Computed properties of BaLa3As3S (P-6m2)

The formula and the starting structure were drawn at random, so another structure may well be more stable.

How was it computed?
Structure relaxed by PBE in the program VASP. Also run on that structure: the hybrid PBE0 (VASP). Relaxed separately: the machine-learned potential PET-OMat-S.

Computing times, on virtual CPUs of a shared server
Method | k-points | One run
PBE (VASP) | 6×6×2 | 3.2 min on 1 CPU
PBE0 (VASP) | 3×3×1 | 2.7 min on 4 CPUs
PET-OMat-S | n/a | under 1 s on 1 CPU
One run is the wall time to compute the 8-atom cell from scratch, at fixed geometry with those k-points, plus any analysis of its bands, orbitals and charges, which differs between methods.

A machine-learned potential finds that this structure, once disturbed, distorts and gains at least 219 meV per atom. The formation energy's elemental references include the S8 molecule.

Where are the atoms?
The crystal is hexagonal (P-6m2). Its primitive cell in extended XYZ format, in Å:
8
Lattice="5.221 0 0 -2.6105 4.5215 0 0 0 11.9608" pbc="T T T"
S 0 0 5.98
As 2.611 1.507 8.852
As 0 0 0
As 2.611 1.507 3.109
Ba 0 3.014 5.98
La 2.611 1.507 0
La 0 0 8.914
La 0 0 3.047

Ba has 3 S at 3.01 Å.

What does the calculation predict?
Property | Method and value
Band gap (eV) | PBE gives 0.81, PBE0 gives 1.94
Formation energy (eV/atom) | PBE gives −1.428, PET-OMat-S gives −1.429
Volume per atom (Å³) | PBE gives 35.29, PET-OMat-S gives 35.22
Harmonic-mean electron mass (m_e) | PBE gives 1.089
Harmonic-mean hole mass (m_e) | PBE gives 0.37

In PBE the gap is indirect; the valence edge is mainly As p and La f; the conduction edge is mainly La d. The hybrid HSE06@PBE in the program GPAW has no result, as it didn't converge within the allowed steps.

What is known of its stability?
At 0 K, PET-OMat-S finds it unstable against strain.